Relaxed surfaces of La2AgAl3 (R-3m)

Miller indices refer to the conventional cell with roughly a = 5.8 Å, c = 14.0 Å. A slab's termination, or an adsorbate's site, needn't be the most stable one. Unless it was free, the lattice is the bulk crystal's, which may come from another functional.

A (0001) slab with Cl added as an adsorbate (4 Ag, 12 Al, 1 Cl and 8 La atoms), relaxed in r2SCAN with the first 15 atoms held:
25
Lattice="5.8016 0 0 0 10.0487 0 0 0 24.8439" pbc="T T F"
Ag 0 0.001 6.885
La 2.901 1.581 7.191
La 0 6.781 7.265
Al 0 1.768 8.88
Al 1.481 4.205 8.878
Al 4.32 4.205 8.878
Al 2.901 6.668 8.92
Al 1.498 9.177 8.939
Al 4.304 9.177 8.939
La 2.901 1.684 10.399
La 0 6.69 10.384
Ag 0 3.359 11.137
Ag 2.901 8.364 11.207
La 0 10.04 11.945
La 2.901 5.033 11.96
Al 4.388 7.522 13.285
Al 0.03 5.063 13.416
Al 1.413 7.515 13.404
Al 4.408 2.546 13.534
Al 1.379 2.554 13.504
Al 2.871 9.926 13.51
La 3.1 5.296 15.273
La 5.626 9.685 15.404
Ag 2.851 1.645 15.461
Cl 4.472 7.375 16.892

A (0001) slab with Cl added as an adsorbate (4 Ag, 12 Al, 1 Cl and 8 La atoms), relaxed in r2SCAN with the first 15 atoms held:
25
Lattice="5.8016 0 0 0 10.0487 0 0 0 24.8439" pbc="T T F"
Ag 0 0.001 6.885
La 2.901 1.581 7.191
La 0 6.781 7.265
Al 0 1.768 8.88
Al 1.481 4.205 8.878
Al 4.32 4.205 8.878
Al 2.901 6.668 8.92
Al 1.498 9.177 8.939
Al 4.304 9.177 8.939
La 2.901 1.684 10.399
La 0 6.69 10.384
Ag 0 3.359 11.137
Ag 2.901 8.364 11.207
La 0 10.04 11.945
La 2.901 5.033 11.96
Al 1.386 2.556 13.434
Al 4.415 2.556 13.434
Al 0 5.066 13.413
Al 1.408 7.514 13.428
Al 4.393 7.514 13.428
Al 2.901 9.928 13.473
La 0 0.023 15.164
La 2.901 5.06 15.293
Ag 2.901 1.658 15.396
Cl 2.905 5.615 17.831

A (0001) slab with Cl added as an adsorbate (4 Ag, 12 Al, 1 Cl and 8 La atoms), relaxed in r2SCAN with the first 15 atoms held:
25
Lattice="5.8016 0 0 0 10.0487 0 0 0 24.8439" pbc="T T F"
Ag 0 0.001 6.885
La 2.901 1.581 7.191
La 0 6.781 7.265
Al 0 1.768 8.88
Al 1.481 4.205 8.878
Al 4.32 4.205 8.878
Al 2.901 6.668 8.92
Al 1.498 9.177 8.939
Al 4.304 9.177 8.939
La 2.901 1.684 10.399
La 0 6.69 10.384
Ag 0 3.359 11.137
Ag 2.901 8.364 11.207
La 0 10.04 11.945
La 2.901 5.033 11.96
Al 4.387 2.543 13.42
Al 0.004 5.053 13.444
Al 4.384 7.52 13.445
Al 2.893 9.987 13.446
Al 1.433 2.53 13.482
Al 1.428 7.528 13.464
La 2.906 5.004 15.076
La 5.718 0.071 15.244
Ag 2.875 1.688 15.502
Cl 4.396 0.704 17.544

A (0001) slab (4 Ag, 12 Al and 8 La atoms), relaxed in r2SCAN with the first 15 atoms held:
24
Lattice="5.8016 0 0 0 10.0487 0 0 0 24.8439" pbc="T T F"
Ag 0 0.001 6.885
La 2.901 1.581 7.191
La 0 6.781 7.265
Al 0 1.768 8.88
Al 1.481 4.205 8.878
Al 4.32 4.205 8.878
Al 2.901 6.668 8.92
Al 1.498 9.177 8.939
Al 4.304 9.177 8.939
La 2.901 1.684 10.399
La 0 6.69 10.384
Ag 0 3.359 11.137
Ag 2.901 8.364 11.207
La 0 10.04 11.945
La 2.901 5.033 11.96
Al 1.406 2.545 13.408
Al 4.396 2.546 13.408
Al 0 5.058 13.43
Al 1.421 7.521 13.473
Al 4.381 7.521 13.473
Al 2.901 9.963 13.468
La 2.9 4.939 15.094
La 0.001 0.107 15.165
Ag 2.902 1.677 15.473

A (0001) slab with OH added as an adsorbate (4 Ag, 12 Al, 1 H, 8 La and 1 O atoms), relaxed in r2SCAN with the first 15 atoms held:
26
Lattice="5.8016 0 0 0 10.0487 0 0 0 24.8439" pbc="T T F"
Ag 0 0.001 6.885
La 2.901 1.581 7.191
La 0 6.781 7.265
Al 0 1.768 8.88
Al 1.481 4.205 8.878
Al 4.32 4.205 8.878
Al 2.901 6.668 8.92
Al 1.498 9.177 8.939
Al 4.304 9.177 8.939
La 2.901 1.684 10.399
La 0 6.69 10.384
Ag 0 3.359 11.137
Ag 2.901 8.364 11.207
La 0 10.04 11.945
La 2.901 5.033 11.96
Al 1.39 2.558 13.426
Al 4.412 2.558 13.426
Al 0 5.065 13.412
Al 1.409 7.51 13.435
Al 4.392 7.51 13.436
Al 2.901 9.926 13.458
La 0 0.044 15.124
Ag 2.9 1.638 15.403
La 2.899 5.03 15.37
O 2.898 5.39 17.458
H 2.905 5.23 18.402

A (0001) slab with OH added as an adsorbate (4 Ag, 12 Al, 1 H, 8 La and 1 O atoms), relaxed in r2SCAN with the first 15 atoms held:
26
Lattice="5.8016 0 0 0 10.0487 0 0 0 24.8439" pbc="T T F"
Ag 0 0.001 6.885
La 2.901 1.581 7.191
La 0 6.781 7.265
Al 0 1.768 8.88
Al 1.481 4.205 8.878
Al 4.32 4.205 8.878
Al 2.901 6.668 8.92
Al 1.498 9.177 8.939
Al 4.304 9.177 8.939
La 2.901 1.684 10.399
La 0 6.69 10.384
Ag 0 3.359 11.137
Ag 2.901 8.364 11.207
La 0 10.04 11.945
La 2.901 5.033 11.96
Al 1.396 2.54 13.45
Al 4.393 2.533 13.442
Al 0.035 5.028 13.385
Al 1.409 7.512 13.38
Al 2.876 10.024 13.408
Al 4.39 7.525 13.543
La 3.033 5.11 15.119
La 5.734 9.933 15.206
Ag 2.863 1.651 15.475
O 4.219 7.564 15.477
H 3.404 8.079 15.617
